Relaxed structures from a DFT study of the gas-phase oxidative addition Ir(acac)(CO) + SiH2Cl2 → Ir(SiH2Cl)(acac)Cl(CO); acac: acetylacetonate

They can include metastable forms and fragments. Learned potentials proposed many of the starting structures.

A free molecule (6 C, 2 Cl, 9 H, 1 Ir, 3 O and 1 Si atoms, singlet), relaxed in ωB97X-D3(BJ):
22
pbc="F F F"
Ir 1.77 -0.446 -0.371
C -0.981 -0.379 2.938
H -0.543 0.517 3.403
H -2.075 -0.342 3.02
H -0.596 -1.252 3.488
C -0.515 -0.459 1.51
O 0.757 -0.531 1.376
C -1.444 -0.461 0.462
H -2.498 -0.373 0.726
C -1.134 -0.645 -0.895
C -2.236 -0.715 -1.917
H -3.232 -0.757 -1.457
H -2.084 -1.595 -2.56
H -2.168 0.178 -2.558
O 0.039 -0.764 -1.386
C 2.755 -0.434 -1.941
O 3.367 -0.418 -2.903
Cl 3.695 -0.22 0.89
Si 1.918 1.83 -0.364
H 1.731 2.339 1.009
H 3.143 2.351 -1.002
Cl 0.331 2.576 -1.468

The reactants' complex (6 C, 2 Cl, 9 H, 1 Ir, 3 O and 1 Si atoms, singlet), relaxed in ωB97X-D3(BJ):
22
pbc="F F F"
Ir 0.074 1.916 0.358
C -0.259 -1.963 -1.565
H -0.226 -2.991 -1.182
H 0.54 -1.834 -2.313
H -1.222 -1.799 -2.073
C -0.089 -0.946 -0.468
O -0.12 0.286 -0.857
C 0.085 -1.348 0.85
H 0.091 -2.421 1.039
C 0.259 -0.505 1.98
C 0.463 -1.133 3.336
H 1.504 -0.961 3.652
H -0.19 -0.637 4.069
H 0.265 -2.213 3.331
O 0.279 0.76 1.981
C 0.237 3.438 1.352
O 0.338 4.404 1.971
Cl -0.625 2.349 -4.785
Si -0.397 1.342 -2.996
H 0.86 0.607 -3.16
H -1.675 0.649 -2.813
Cl -0.192 3.001 -1.707
